Relaxed surfaces of Ni2MnPt3 (P-3m1)

Miller indices refer to the conventional cell with roughly a = 5.4 Å, c = 6.5 Å. A slab's termination, or an adsorbate's site, needn't be the most stable one. Unless it was free, the lattice is the bulk crystal's, which may come from another functional.

A (0001) slab (4 Mn, 8 Ni and 12 Pt atoms), relaxed in r2SCAN:
24
Lattice="5.43 0 0 -2.715 4.7025 0 0 0 25.1265" pbc="T T F"
Mn 2.715 1.567 7.138
Pt 0 1.566 7.276
Pt -1.359 3.92 7.276
Pt 1.359 3.92 7.276
Ni 0 0 9.303
Ni 2.715 0.012 9.315
Ni 1.368 2.345 9.315
Ni 4.062 2.345 9.315
Pt 1.357 0.784 11.365
Pt 4.073 0.784 11.365
Pt 2.715 3.135 11.365
Mn 0 3.135 11.47
Mn 2.715 1.567 13.657
Pt 0 1.567 13.761
Pt -1.358 3.919 13.761
Pt 1.358 3.919 13.761
Ni 0 0 15.823
Ni -1.347 2.357 15.812
Ni 1.347 2.357 15.812
Ni 0 4.69 15.812
Pt 1.356 0.783 17.85
Pt 4.074 0.783 17.85
Pt 2.715 3.137 17.85
Mn 0 3.135 17.989

A (20-21) slab (12 Mn, 24 Ni and 36 Pt atoms), relaxed in r2SCAN:
72
Lattice="5.43 0 0 2.715 13.8412 0 0 0 25.4205" pbc="T T F"
Mn 2.715 1.503 7.136
Mn 2.715 10.69 7.129
Pt 5.43 1.449 7.167
Pt 1.337 3.912 7.217
Pt 4.093 3.912 7.217
Ni 5.43 6.101 7.238
Pt 4.063 8.313 7.172
Pt 6.797 8.313 7.172
Pt 5.43 10.819 7.207
Ni 2.715 6.087 7.341
Ni 4.083 12.998 7.303
Ni 6.777 12.998 7.303
Pt 1.36 0.583 9.379
Pt 4.07 0.583 9.379
Mn 5.43 2.997 9.36
Pt 2.715 3.096 9.427
Ni 1.35 5.294 9.402
Ni 4.08 5.294 9.402
Pt 5.43 7.504 9.354
Mn 2.715 7.646 9.376
Ni 2.715 12.217 9.427
Ni 5.43 12.212 9.401
Pt 4.073 10.041 9.451
Pt 6.787 10.041 9.451
Pt 1.364 2.326 11.637
Pt 4.066 2.326 11.637
Ni 2.715 4.518 11.601
Ni 5.43 4.516 11.6
Pt 1.359 6.714 11.56
Pt 4.071 6.714 11.56
Mn 5.43 9.128 11.612
Ni 4.07 11.43 11.62
Ni 6.79 11.43 11.62
Pt 5.43 13.625 11.572
Mn 2.715 13.747 11.617
Pt 2.715 9.239 11.662
Mn 2.715 1.423 13.803
Pt 5.43 1.545 13.849
Ni 1.36 3.74 13.801
Ni 4.07 3.74 13.801
Pt 2.715 5.931 13.759
Mn 5.43 6.042 13.809
Ni 2.715 10.652 13.819
Ni 5.43 10.654 13.821
Pt 4.066 12.844 13.784
Pt 6.794 12.844 13.784
Pt 4.071 8.456 13.86
Pt 6.789 8.456 13.86
Pt 1.355 0.746 16.042
Pt 4.075 0.746 16.042
Ni 2.715 2.953 15.993
Ni 5.43 2.958 16.02
Pt 1.357 5.129 15.969
Pt 4.073 5.129 15.969
Mn 2.715 7.524 16.045
Ni 4.079 9.876 16.018
Ni 6.78 9.876 16.018
Pt 2.715 12.074 15.993
Pt 5.43 7.667 16.066
Mn 5.43 12.173 16.061
Ni 1.348 2.172 18.118
Ni 4.082 2.172 18.118
Ni 2.715 9.083 18.08
Pt 5.43 4.351 18.214
Pt 1.367 6.857 18.249
Pt 4.063 6.857 18.249
Ni 5.43 9.069 18.182
Pt 4.093 11.258 18.204
Pt 6.767 11.258 18.204
Mn 2.715 4.48 18.292
Mn 2.715 13.667 18.284
Pt 5.43 13.721 18.253
